Relaxed structures from a DFT study of interstitial Na at the C core of the basal 90° Shockley partial in SiC (P63mc)

They can include metastable forms and reference structures, such as a clean host or a free molecule. Learned potentials proposed many of the starting structures, and made any amorphous part.

The defect in the dipole's cell (C448NaSi448, charge +1), relaxed in r2SCAN:
897
Lattice="19.5527 -20.1928 -1.5565 17.7566 20.1928 1.5522 0 0 12.3107" pbc="T T T"
Si 8.971 -2.399 -0.182
C 8.892 -5.514 -0.066
C 17.577 -17.966 -0.014
Si 19.365 -17.342 -0.01
C 19.456 -15.45 -0.011
Si 15.939 -14.795 -0.011
Si 21.242 -14.822 -0.011
C 15.972 -12.905 -0.011
C 21.286 -12.921 -0.012
Si 14.208 -12.275 -0.011
Si 19.513 -12.287 -0.011
Si 24.853 -12.3 -0.018
C 14.207 -10.402 -0.012
C 19.523 -10.395 -0.011
C 24.867 -10.393 -0.013
Si 12.432 -9.792 -0.014
Si 17.744 -9.765 -0.011
Si 23.084 -9.751 -0.011
Si 28.437 -9.752 -0.015
C 12.414 -7.917 -0.019
C 17.722 -7.873 -0.01
C 23.077 -7.843 -0.009
C 28.443 -7.826 -0.008
Si 8.886 -7.364 -0.036
Si 14.174 -7.285 -0.012
Si 19.491 -7.24 -0.009
Si 24.859 -7.194 -0.008
Si 30.236 -7.201 -0.016
C 14.133 -5.407 -0.009
C 19.438 -5.351 -0.007
C 24.83 -5.284 -0.002
C 30.26 -5.286 -0.02
Si 10.646 -4.893 -0.019
Si 5.398 -4.839 -0.027
Si 15.879 -4.75 -0.006
Si 21.203 -4.705 -0.008
Si 32.08 -4.687 -0.011
Si 26.619 -4.615 0.032
C 10.652 -3.058 -0.008
C 5.469 -2.951 -0.028
C 15.78 -2.858 0.001
C 21.089 -2.811 -0.01
C 32.161 -2.783 -0.016
Si 3.76 -2.275 0.002
Si 13.999 -2.258 0.002
Si 19.27 -2.198 -0.005
Si 24.643 -2.115 0.013
Si 30.373 -2.106 -0.028
C 3.978 -0.377 0.047
C 13.803 -0.367 0.026
C 19.061 -0.313 -0.002
C 36.003 -0.306 -0.007
Si 5.778 0.158 0.024
C 26.564 -2.683 0.092
Si 12.023 0.23 0.062
Si 27.171 0.537 0.371
Si 9.504 0.174 1.193
C 8.066 -3.053 1.362
Si 25.081 0.534 1.404
C 9.079 2.191 1.4
C 20.226 -17.983 1.534
Si 22.029 -17.363 1.54
C 22.122 -15.467 1.529
C 16.808 -15.432 1.527
Si 18.584 -14.807 1.527
Si 23.918 -14.841 1.527
C 13.329 -12.883 1.528
C 18.625 -12.912 1.527
C 23.956 -12.934 1.524
Si 16.858 -12.281 1.527
Si 22.178 -12.291 1.526
C 11.552 -10.412 1.527
C 16.862 -10.398 1.527
C 22.192 -10.392 1.528
C 27.543 -10.4 1.524
Si 9.776 -9.812 1.524
Si 15.086 -9.777 1.527
Si 20.409 -9.76 1.528
Si 25.761 -9.747 1.526
C 9.767 -7.947 1.511
C 15.065 -7.893 1.526
C 20.393 -7.861 1.53
C 25.763 -7.828 1.53
Si 11.532 -7.329 1.526
Si 16.827 -7.257 1.529
Si 22.168 -7.223 1.53
Si 27.55 -7.182 1.536
C 6.252 -5.468 1.516
C 11.512 -5.466 1.529
C 16.775 -5.371 1.532
C 22.12 -5.33 1.532
C 27.557 -5.265 1.547
Si 8.031 -4.902 1.456
Si 13.248 -4.793 1.53
Si 18.53 -4.726 1.532
Si 23.893 -4.674 1.534
Si 29.384 -4.653 1.533
C 2.874 -2.887 1.542
C 13.177 -2.9 1.542
C 18.416 -2.833 1.535
C 23.777 -2.781 1.536
C 29.454 -2.757 1.533
Si 6.341 -2.457 1.535
Si 11.411 -2.328 1.526
Si 16.617 -2.218 1.542
Si 21.941 -2.175 1.534
Si 33.113 -2.173 1.527
C 21.696 -0.293 1.531
C 33.357 -0.281 1.5
Si 19.899 0.328 1.541
Si 35.154 0.336 1.524
Si 29.925 0.395 1.524
C 19.731 2.22 1.543
Si 5.143 2.819 1.546
Si 10.83 2.799 1.515
Si 16.169 2.824 1.547
Si 21.475 2.864 1.541
Si 31.857 2.894 1.544
C 5.253 4.707 1.537
C 10.717 4.694 1.535
C 16.078 4.714 1.543
C 21.401 4.748 1.546
C 31.923 4.78 1.543
Si 7.058 5.334 1.51
Si 12.497 5.339 1.541
Si 17.848 5.355 1.543
Si 28.429 5.457 1.548
C 7.081 7.243 1.528
C 12.457 7.242 1.542
C 17.804 7.25 1.544
C 23.122 7.28 1.548
C 28.429 7.321 1.543
Si 10.669 7.874 1.538
Si 16.021 7.872 1.544
Si 21.346 7.883 1.545
Si 26.654 7.912 1.548
C 10.663 9.784 1.542
C 16.01 9.766 1.544
C 21.33 9.761 1.542
C 26.647 9.774 1.538
Si 14.233 10.406 1.544
Si 19.559 10.39 1.544
Si 24.87 10.376 1.54
C 24.867 12.244 1.535
C 14.251 12.311 1.547
C 19.569 12.281 1.544
Si 16.039 12.928 1.546
Si 21.344 12.886 1.541
C 16.092 14.822 1.549
C 21.38 14.768 1.541
Si 17.886 15.444 1.548
Si 27.661 -2.091 1.608
C 11.202 -0.432 1.596
C 1.328 -0.323 1.551
C 16.401 -0.331 1.559
Si 3.121 0.293 1.569
Si 14.586 0.286 1.584
Na 7.279 1.223 1.555
C 3.339 2.186 1.55
C 14.397 2.18 1.551
C 30.084 2.288 1.558
C 24.914 2.386 1.552
Si 26.665 2.99 1.602
C 26.668 4.846 1.574
Si 23.152 5.401 1.552
C 17.997 17.342 1.553
Si 16.248 17.992 1.551
C 28.156 -0.239 1.738
C 6.627 -0.663 1.785
C 8.285 -0.561 2.458
Si 8.809 -2.383 2.901
Si 8.885 -7.35 3.046
C 8.88 -5.488 3.021
Si 10.621 -4.84 3.05
Si 24.684 -2.119 3.045
C 24.413 -0.237 3.002
C 30.818 -0.248 3.015
Si 22.558 0.359 3.05
C 7.974 4.72 3.047
C 17.572 -17.965 3.066
Si 19.36 -17.341 3.07
C 19.453 -15.448 3.067
Si 15.95 -14.781 3.067
Si 21.239 -14.82 3.067
C 15.979 -12.897 3.067
C 21.284 -12.92 3.065
Si 14.21 -12.277 3.068
Si 19.511 -12.286 3.066
Si 24.853 -12.299 3.062
C 14.209 -10.404 3.067
C 19.522 -10.395 3.067
C 24.868 -10.392 3.065
Si 12.434 -9.797 3.065
Si 17.743 -9.766 3.067
Si 23.084 -9.751 3.067
Si 28.436 -9.751 3.067
C 12.42 -7.927 3.06
C 17.721 -7.874 3.068
C 23.077 -7.843 3.069
C 28.443 -7.826 3.075
Si 14.176 -7.286 3.064
Si 19.49 -7.241 3.069
Si 24.859 -7.196 3.069
Si 30.236 -7.201 3.077
C 14.136 -5.407 3.066
C 19.436 -5.352 3.071
C 24.833 -5.287 3.07
C 30.262 -5.286 3.085
Si 5.397 -4.851 3.075
Si 15.878 -4.748 3.071
Si 21.201 -4.707 3.071
Si 32.086 -4.695 3.075
Si 26.622 -4.618 3.076
C 5.472 -2.982 3.091
C 10.577 -2.94 3.054
C 15.775 -2.853 3.079
C 21.083 -2.816 3.071
C 32.18 -2.801 3.079
C 26.572 -2.687 3.079
Si 3.764 -2.278 3.085
Si 13.988 -2.249 3.087
Si 19.268 -2.2 3.075
Si 30.41 -2.11 3.07
C 3.93 -0.372 3.118
C 13.713 -0.364 3.143
C 19.051 -0.316 3.074
C 35.993 -0.304 3.075
Si 0.489 0.318 3.095
Si 17.256 0.311 3.087
Si 32.56 0.361 3.052
C 6.053 2.146 3.093
C 11.689 2.128 3.093
C 17.079 2.204 3.084
C 22.358 2.245 3.082
C 32.71 2.255 3.076
C 27.528 2.377 3.149
Si 13.479 2.79 3.095
Si 18.834 2.843 3.08
Si 8.022 2.871 3.077
Si 24.075 2.928 3.102
Si 34.483 2.871 3.076
Si 29.278 2.999 3.093
C 13.392 4.689 3.083
C 18.748 4.73 3.082
C 24.034 4.799 3.101
C 29.302 4.851 3.083
Si 9.796 5.321 3.071
Si 15.172 5.34 3.085
Si 20.507 5.372 3.083
Si 25.786 5.443 3.108
Si 31.072 5.436 3.082
C 9.771 7.233 3.077
C 15.13 7.242 3.083
C 20.467 7.26 3.083
C 25.773 7.309 3.091
Si 7.984 7.879 3.073
Si 13.345 7.871 3.084
Si 18.688 7.876 3.082
Si 23.997 7.899 3.086
Si 29.313 7.917 3.082
C 13.336 9.774 3.085
C 18.674 9.762 3.082
C 23.985 9.766 3.08
Si 11.558 10.428 3.083
Si 16.901 10.398 3.083
Si 22.212 10.382 3.081
C 11.57 12.348 3.086
C 16.917 12.295 3.085
C 22.215 12.262 3.08
Si 18.696 12.91 3.084
Si 23.989 12.854 3.074
Si 13.367 12.954 3.085
C 18.747 14.801 3.086
C 13.41 14.853 3.086
Si 20.53 15.409 3.085
Si 15.219 15.466 3.087
C 15.324 17.365 3.088
Si 18.897 17.97 3.094
Si 5.698 0.178 3.203
Si 11.848 0.224 3.196
Si 27.875 0.565 3.443
Si 8.333 0.211 4.297
C 8.056 -3.013 4.494
Si 29.968 0.541 4.473
C 8.822 2.092 4.531
C 20.225 -17.979 4.607
Si 22.029 -17.358 4.613
C 22.119 -15.464 4.604
C 16.805 -15.434 4.606
Si 18.582 -14.808 4.607
Si 23.916 -14.842 4.601
C 13.325 -12.889 4.607
C 18.625 -12.913 4.606
C 23.954 -12.934 4.599
Si 16.858 -12.28 4.607
Si 22.177 -12.291 4.603
C 11.553 -10.411 4.604
C 16.862 -10.397 4.607
C 22.192 -10.392 4.605
C 27.542 -10.401 4.602
Si 9.776 -9.813 4.599
Si 15.086 -9.775 4.605
Si 20.41 -9.759 4.606
Si 25.762 -9.747 4.605
C 9.768 -7.949 4.585
C 15.064 -7.891 4.605
C 20.394 -7.859 4.608
C 25.762 -7.826 4.609
Si 11.531 -7.326 4.59
Si 16.826 -7.256 4.607
Si 22.171 -7.22 4.608
Si 27.545 -7.173 4.614
C 6.258 -5.477 4.602
C 11.509 -5.459 4.583
C 16.774 -5.371 4.61
C 22.127 -5.324 4.609
C 27.535 -5.241 4.626
Si 8.021 -4.88 4.556
Si 13.251 -4.799 4.604
Si 18.529 -4.726 4.611
Si 23.904 -4.667 4.607
Si 29.338 -4.601 4.61
C 2.878 -2.877 4.626
C 13.183 -2.917 4.613
C 18.415 -2.834 4.614
C 23.811 -2.766 4.6
C 29.336 -2.629 4.605
Si 11.418 -2.365 4.626
Si 6.369 -2.328 4.614
Si 16.617 -2.218 4.618
Si 21.953 -2.173 4.604
Si 33.123 -2.174 4.609
C 1.344 -0.322 4.644
C 16.413 -0.331 4.626
C 21.697 -0.293 4.581
C 33.356 -0.282 4.607
Si 14.609 0.288 4.644
Si 19.898 0.327 4.603
Si 35.151 0.337 4.617
Si 25.121 0.387 4.6
C 3.36 2.185 4.637
C 14.412 2.182 4.628
C 19.726 2.219 4.618
C 24.961 2.284 4.633
C 30.141 2.391 4.621
Si 10.717 2.696 4.61
Si 5.189 2.79 4.644
Si 16.176 2.826 4.624
Si 21.468 2.864 4.618
Si 31.891 2.937 4.617
C 10.669 4.63 4.614
C 5.26 4.695 4.62
C 16.082 4.715 4.622
C 21.398 4.749 4.622
C 26.666 4.833 4.65
C 31.942 4.809 4.619
Si 7.061 5.331 4.612
Si 12.47 5.306 4.62
Si 17.85 5.357 4.622
Si 23.145 5.414 4.628
Si 28.429 5.446 4.632
C 7.081 7.242 4.612
C 12.444 7.223 4.62
C 17.805 7.251 4.622
C 23.118 7.288 4.625
C 28.429 7.315 4.624
Si 10.664 7.87 4.62
Si 16.021 7.872 4.622
Si 21.343 7.886 4.623
Si 26.655 7.911 4.627
C 10.662 9.782 4.622
C 16.01 9.766 4.622
C 21.329 9.763 4.621
C 26.646 9.772 4.617
Si 14.234 10.408 4.623
Si 19.558 10.39 4.622
Si 24.871 10.377 4.618
C 24.868 12.248 4.612
C 14.251 12.314 4.624
C 19.568 12.279 4.623
Si 16.04 12.929 4.624
Si 21.342 12.883 4.621
C 16.092 14.824 4.625
C 21.378 14.762 4.623
Si 17.886 15.445 4.627
C 17.996 17.345 4.633
Si 16.245 17.992 4.63
Si 27.38 -2.063 4.674
C 6.59 -0.421 4.703
Si 3.152 0.293 4.677
Si 26.671 2.972 4.676
C 11.029 -0.531 4.836
C 26.895 -0.232 4.799
C 9.483 -0.551 5.511
Si 8.974 -2.39 5.97
C 17.575 -17.965 6.141
Si 19.363 -17.341 6.145
C 19.455 -15.448 6.145
Si 15.939 -14.794 6.144
Si 21.241 -14.821 6.144
C 15.972 -12.904 6.144
C 21.285 -12.92 6.143
Si 14.208 -12.275 6.144
Si 19.512 -12.286 6.144
Si 24.854 -12.302 6.137
C 14.207 -10.401 6.143
C 19.522 -10.395 6.145
C 24.867 -10.394 6.142
Si 12.432 -9.792 6.142
Si 17.744 -9.765 6.145
Si 23.084 -9.752 6.144
Si 28.437 -9.752 6.142
C 12.414 -7.917 6.137
C 17.722 -7.872 6.146
C 23.077 -7.843 6.147
C 28.444 -7.827 6.148
Si 8.885 -7.359 6.121
Si 14.173 -7.284 6.144
Si 19.491 -7.24 6.147
Si 24.859 -7.194 6.148
Si 30.236 -7.201 6.14
C 8.891 -5.507 6.093
C 14.132 -5.405 6.147
C 19.438 -5.351 6.148
C 30.26 -5.286 6.135
Si 10.646 -4.89 6.136
Si 5.405 -4.826 6.136
Si 15.877 -4.749 6.15
Si 21.203 -4.705 6.147
Si 32.079 -4.687 6.144
C 10.652 -3.055 6.146
C 5.484 -2.937 6.14
C 21.089 -2.811 6.145
C 32.16 -2.783 6.139
Si 30.372 -2.106 6.127
C 24.236 -0.262 6.104
C 36.002 -0.305 6.15
C 30.639 -0.215 6.079
Si 22.493 0.35 6.13
Si 32.491 0.372 6.124
C 11.703 2.125 6.148
Si 7.956 2.731 6.111
C 7.963 4.653 6.131
Si 9.769 5.294 6.149
C 24.83 -5.284 6.153
Si 26.619 -4.615 6.187
C 15.776 -2.857 6.157
C 26.564 -2.683 6.247
Si 13.993 -2.255 6.159
Si 3.782 -2.249 6.166
Si 19.27 -2.198 6.151
Si 24.643 -2.115 6.168
C 4.048 -0.352 6.225
C 13.79 -0.365 6.183
C 19.061 -0.313 6.154
Si 11.999 0.229 6.228
Si 0.485 0.321 6.169
Si 17.25 0.311 6.167
C 6.101 2.138 6.187
C 17.077 2.203 6.164
C 22.35 2.245 6.152
C 32.697 2.257 6.155
C 27.517 2.353 6.227
Si 13.482 2.798 6.157
Si 18.834 2.84 6.16
Si 24.07 2.933 6.155
Si 29.269 2.947 6.176
Si 34.477 2.869 6.157
C 13.392 4.691 6.159
C 18.748 4.728 6.161
C 24.032 4.801 6.16
C 29.296 4.82 6.169
Si 15.172 5.341 6.159
Si 20.508 5.371 6.162
Si 25.786 5.441 6.181
Si 31.065 5.425 6.16
C 9.764 7.218 6.154
C 15.13 7.242 6.16
C 20.467 7.259 6.162
C 25.773 7.308 6.168
Si 7.983 7.878 6.153
Si 13.342 7.865 6.158
Si 18.688 7.876 6.161
Si 23.997 7.899 6.164
Si 29.313 7.918 6.16
C 13.337 9.768 6.16
C 18.674 9.762 6.161
C 23.986 9.766 6.158
Si 11.56 10.421 6.161
Si 16.901 10.398 6.161
Si 22.213 10.382 6.159
C 11.576 12.336 6.164
C 16.917 12.296 6.163
C 22.217 12.262 6.159
Si 18.697 12.912 6.162
Si 23.993 12.851 6.156
Si 13.37 12.951 6.165
C 13.416 14.849 6.168
C 18.748 14.803 6.165
Si 20.531 15.417 6.166
Si 15.221 15.465 6.166
C 15.33 17.363 6.169
Si 18.901 17.973 6.177
Si 5.926 0.238 6.288
Si 27.171 0.538 6.526
Si 9.409 0.205 7.361
C 8.07 -3.03 7.517
Si 8.029 -4.883 7.612
Si 25.081 0.534 7.56
C 8.975 2.098 7.574
C 20.225 -17.981 7.685
Si 22.03 -17.361 7.686
C 22.12 -15.466 7.684
C 16.807 -15.432 7.682
Si 18.583 -14.807 7.682
Si 23.917 -14.845 7.676
C 13.329 -12.883 7.684
C 18.625 -12.912 7.682
C 23.955 -12.936 7.677
Si 16.857 -12.281 7.682
Si 22.178 -12.292 7.681
C 11.552 -10.411 7.682
C 16.862 -10.398 7.682
C 22.192 -10.393 7.683
C 27.543 -10.402 7.679
Si 9.775 -9.811 7.679
Si 15.086 -9.776 7.683
Si 20.409 -9.76 7.684
Si 25.762 -9.748 7.681
C 9.767 -7.945 7.667
C 15.065 -7.893 7.681
C 20.393 -7.861 7.685
C 25.763 -7.829 7.686
Si 11.532 -7.327 7.681
Si 16.826 -7.257 7.685
Si 22.168 -7.223 7.685
Si 27.55 -7.183 7.691
C 6.257 -5.464 7.671
C 11.51 -5.464 7.684
C 16.774 -5.371 7.687
C 22.12 -5.33 7.687
C 27.557 -5.265 7.703
Si 13.244 -4.788 7.685
Si 18.529 -4.726 7.688
Si 23.893 -4.674 7.69
Si 29.384 -4.653 7.688
C 2.881 -2.878 7.694
C 13.169 -2.895 7.697
C 18.415 -2.833 7.69
C 23.777 -2.781 7.692
C 29.453 -2.757 7.689
Si 6.369 -2.368 7.681
Si 11.399 -2.312 7.682
Si 16.615 -2.217 7.697
Si 21.942 -2.175 7.689
Si 33.111 -2.173 7.682
C 11.157 -0.419 7.748
C 1.336 -0.32 7.704
C 16.398 -0.331 7.714
C 21.697 -0.293 7.686
C 33.354 -0.28 7.655
Si 3.14 0.298 7.718
Si 14.58 0.285 7.738
Si 19.9 0.328 7.696
Si 35.151 0.337 7.678
Si 29.924 0.395 7.68
C 3.35 2.192 7.705
C 14.394 2.179 7.706
C 19.732 2.22 7.698
C 30.083 2.288 7.714
C 24.914 2.386 7.707
Si 5.178 2.799 7.7
Si 10.764 2.763 7.674
Si 16.166 2.822 7.702
Si 21.476 2.864 7.696
Si 31.857 2.895 7.699
C 5.251 4.699 7.692
C 10.695 4.664 7.689
C 16.076 4.713 7.699
C 21.402 4.748 7.701
C 26.668 4.846 7.729
C 31.923 4.78 7.698
Si 7.058 5.318 7.668
Si 12.48 5.321 7.697
Si 17.847 5.355 7.699
Si 23.152 5.401 7.707
Si 28.429 5.457 7.704
C 7.08 7.236 7.685
C 12.449 7.23 7.697
C 17.803 7.25 7.699
C 23.122 7.28 7.703
C 28.429 7.321 7.698
Si 10.661 7.862 7.695
Si 16.02 7.871 7.699
Si 21.346 7.883 7.7
Si 26.654 7.912 7.704
C 10.661 9.777 7.699
C 16.01 9.765 7.7
C 21.331 9.761 7.698
C 26.647 9.773 7.694
Si 14.233 10.405 7.7
Si 19.56 10.392 7.699
Si 24.871 10.376 7.696
C 24.869 12.243 7.692
C 14.252 12.31 7.703
C 19.571 12.282 7.7
Si 16.04 12.928 7.702
Si 21.347 12.889 7.698
C 16.092 14.823 7.704
C 21.386 14.772 7.699
Si 17.886 15.445 7.705
C 17.997 17.342 7.711
Si 16.248 17.993 7.707
Si 27.66 -2.091 7.763
Si 26.665 2.991 7.758
C 6.742 -0.529 7.911
C 28.155 -0.239 7.894
C 8.273 -0.526 8.629
Si 8.808 -2.363 9.06
Si 7.945 2.725 9.117
C 17.572 -17.965 9.22
Si 19.36 -17.341 9.222
C 19.453 -15.449 9.222
Si 15.95 -14.781 9.222
Si 21.239 -14.821 9.221
C 15.979 -12.897 9.223
C 21.284 -12.92 9.22
Si 14.21 -12.277 9.224
Si 19.511 -12.286 9.222
Si 24.854 -12.302 9.213
C 14.209 -10.404 9.222
C 19.522 -10.395 9.223
C 24.868 -10.394 9.22
Si 12.434 -9.796 9.22
Si 17.743 -9.766 9.223
Si 23.085 -9.752 9.222
Si 28.436 -9.752 9.22
C 12.42 -7.927 9.215
C 17.722 -7.874 9.223
C 23.078 -7.843 9.224
C 28.443 -7.826 9.23
Si 8.885 -7.346 9.2
Si 14.176 -7.285 9.219
Si 19.49 -7.241 9.224
Si 24.859 -7.196 9.224
Si 30.236 -7.201 9.231
C 8.879 -5.483 9.175
C 14.135 -5.406 9.22
C 19.437 -5.352 9.226
C 24.833 -5.288 9.225
C 30.262 -5.286 9.24
Si 5.405 -4.832 9.217
Si 10.62 -4.835 9.205
Si 15.877 -4.747 9.226
Si 21.201 -4.707 9.226
Si 32.086 -4.695 9.23
Si 26.622 -4.618 9.232
C 5.488 -2.953 9.223
C 10.575 -2.936 9.212
C 15.773 -2.853 9.234
C 21.083 -2.816 9.227
C 32.18 -2.801 9.234
C 26.572 -2.687 9.235
Si 3.775 -2.26 9.231
Si 13.985 -2.249 9.241
Si 19.268 -2.2 9.23
Si 24.684 -2.119 9.2
Si 30.41 -2.11 9.225
C 19.052 -0.316 9.228
C 35.99 -0.303 9.227
C 24.413 -0.237 9.157
C 30.817 -0.248 9.17
Si 0.485 0.32 9.241
Si 17.256 0.311 9.241
Si 22.558 0.359 9.205
Si 32.559 0.361 9.207
C 6.069 2.127 9.22
C 11.677 2.122 9.239
C 17.08 2.204 9.237
C 22.359 2.245 9.237
C 32.709 2.255 9.232
Si 13.47 2.786 9.244
Si 18.835 2.843 9.234
Si 34.482 2.871 9.231
Si 29.278 2.999 9.249
C 7.958 4.647 9.184
C 13.387 4.684 9.237
C 18.748 4.729 9.237
C 29.302 4.851 9.238
Si 9.767 5.287 9.222
Si 15.168 5.338 9.238
Si 20.507 5.372 9.238
Si 31.072 5.436 9.237
C 9.762 7.214 9.233
C 15.128 7.24 9.238
C 20.467 7.26 9.238
C 25.773 7.309 9.247
Si 7.983 7.875 9.225
Si 13.341 7.865 9.238
Si 18.689 7.876 9.237
Si 23.997 7.899 9.242
Si 29.313 7.917 9.238
C 13.335 9.77 9.239
C 18.674 9.763 9.238
C 23.986 9.766 9.236
Si 11.558 10.425 9.237
Si 16.902 10.398 9.238
Si 22.214 10.384 9.237
C 11.569 12.347 9.241
C 16.919 12.296 9.24
C 22.218 12.264 9.235
Si 18.699 12.913 9.239
Si 23.992 12.859 9.229
Si 13.367 12.954 9.24
C 18.75 14.803 9.241
C 13.409 14.853 9.241
Si 20.533 15.418 9.239
Si 15.218 15.466 9.242
C 15.322 17.365 9.243
Si 18.903 17.974 9.248
C 3.961 -0.357 9.259
C 13.706 -0.365 9.295
Si 5.753 0.234 9.284
Si 11.833 0.221 9.339
C 27.528 2.377 9.304
Si 24.075 2.928 9.257
C 24.035 4.799 9.257
Si 25.786 5.443 9.263
Si 27.875 0.565 9.599
Si 8.334 0.213 10.452
Si 29.968 0.541 10.628
C 8.817 2.089 10.639
Si 23.917 -14.84 10.749
C 9.768 -7.949 10.738
Si 11.531 -7.326 10.745
C 6.257 -5.472 10.75
C 11.509 -5.459 10.737
Si 8.021 -4.88 10.711
C 8.056 -3.013 10.652
C 21.697 -0.293 10.736
Si 7.062 5.319 10.733
C 20.225 -17.981 10.76
Si 22.025 -17.36 10.761
C 22.121 -15.466 10.759
C 16.806 -15.435 10.761
Si 18.583 -14.809 10.762
C 13.325 -12.89 10.762
C 18.625 -12.913 10.761
C 23.956 -12.934 10.753
Si 16.858 -12.281 10.762
Si 22.178 -12.291 10.758
C 11.553 -10.412 10.759
C 16.862 -10.397 10.762
C 22.192 -10.393 10.76
C 27.542 -10.402 10.756
Si 9.776 -9.813 10.754
Si 15.086 -9.775 10.76
Si 20.41 -9.759 10.761
Si 25.762 -9.747 10.759
C 15.064 -7.891 10.76
C 20.394 -7.859 10.763
C 25.762 -7.826 10.764
Si 16.826 -7.257 10.762
Si 22.171 -7.221 10.763
Si 27.545 -7.173 10.769
C 16.774 -5.371 10.764
C 22.127 -5.324 10.764
C 27.535 -5.241 10.781
Si 13.251 -4.8 10.759
Si 18.529 -4.727 10.766
Si 23.904 -4.667 10.763
Si 29.338 -4.602 10.765
C 2.876 -2.88 10.767
C 13.184 -2.918 10.769
C 18.415 -2.834 10.768
C 23.811 -2.765 10.755
C 29.336 -2.629 10.761
Si 11.419 -2.367 10.781
Si 6.367 -2.33 10.755
Si 16.618 -2.218 10.772
Si 21.953 -2.173 10.759
Si 33.123 -2.174 10.764
Si 27.38 -2.063 10.83
C 6.577 -0.429 10.819
C 1.335 -0.323 10.786
C 16.414 -0.331 10.779
C 33.356 -0.282 10.762
Si 3.136 0.293 10.796
Si 14.611 0.288 10.793
Si 19.898 0.327 10.758
Si 35.151 0.337 10.771
Si 25.121 0.386 10.756
C 3.356 2.183 10.784
C 14.415 2.182 10.776
C 19.726 2.219 10.773
C 24.961 2.284 10.789
C 30.141 2.391 10.777
Si 10.715 2.693 10.751
Si 5.186 2.788 10.766
Si 16.177 2.826 10.775
Si 21.468 2.864 10.773
Si 31.891 2.937 10.773
Si 26.671 2.972 10.832
C 10.667 4.627 10.769
C 5.258 4.691 10.77
C 16.082 4.715 10.775
C 21.398 4.749 10.777
C 26.666 4.833 10.805
C 31.942 4.809 10.774
Si 12.468 5.304 10.772
Si 17.85 5.357 10.775
Si 23.145 5.414 10.783
Si 28.429 5.446 10.787
C 7.082 7.235 10.759
C 12.443 7.221 10.775
C 17.805 7.251 10.776
C 23.118 7.288 10.78
C 28.429 7.315 10.779
Si 10.662 7.866 10.769
Si 16.021 7.872 10.775
Si 21.343 7.886 10.777
Si 26.654 7.911 10.782
C 10.662 9.78 10.774
C 16.01 9.766 10.776
C 21.329 9.763 10.775
C 26.646 9.771 10.771
Si 14.234 10.408 10.776
Si 19.559 10.392 10.777
Si 24.871 10.378 10.773
C 24.869 12.249 10.767
C 14.251 12.314 10.778
C 19.57 12.282 10.777
Si 16.04 12.929 10.778
Si 21.345 12.888 10.775
C 16.092 14.824 10.78
C 21.385 14.77 10.775
Si 17.885 15.446 10.78
C 17.995 17.345 10.784
Si 16.244 17.993 10.783
C 11.035 -0.533 10.991
C 26.895 -0.232 10.955
C 9.494 -0.553 11.667
C 30.64 -0.215 12.235
Si 8.022 2.816 12.175
C 24.236 -0.262 12.26
Si 0.484 0.319 12.319
Si 17.251 0.311 12.322
Si 22.493 0.35 12.285
Si 32.493 0.372 12.28
C 6.07 2.131 12.314
C 11.722 2.126 12.292
C 17.077 2.204 12.318
C 22.35 2.245 12.308
C 32.698 2.257 12.31
Si 13.495 2.801 12.305
Si 18.834 2.84 12.315
Si 24.069 2.933 12.311
Si 29.269 2.947 12.331
Si 34.478 2.868 12.313
C 7.971 4.69 12.275
C 13.397 4.695 12.312
C 18.748 4.728 12.315
C 24.032 4.801 12.315
C 29.296 4.82 12.324
Si 9.787 5.312 12.302
Si 15.175 5.343 12.312
Si 20.507 5.371 12.316
Si 25.786 5.441 12.337
Si 31.065 5.425 12.315
C 9.768 7.228 12.31
C 15.132 7.243 12.314
C 20.467 7.259 12.316
C 25.773 7.308 12.323
Si 7.983 7.877 12.302
Si 13.345 7.869 12.311
Si 18.688 7.876 12.316
Si 23.997 7.899 12.319
Si 29.313 7.918 12.315
C 13.338 9.771 12.313
C 18.674 9.763 12.315
C 23.986 9.766 12.313
Si 11.56 10.423 12.314
Si 16.901 10.398 12.316
Si 22.213 10.383 12.314
C 11.576 12.337 12.318
C 16.917 12.296 12.317
C 22.217 12.263 12.313
Si 18.697 12.912 12.316
Si 23.992 12.854 12.307
Si 13.37 12.951 12.319
C 13.416 14.849 12.323
C 18.747 14.803 12.318
Si 20.53 15.415 12.314
Si 15.221 15.465 12.321
C 15.33 17.363 12.323
Si 18.898 17.972 12.324
C 27.517 2.353 12.383
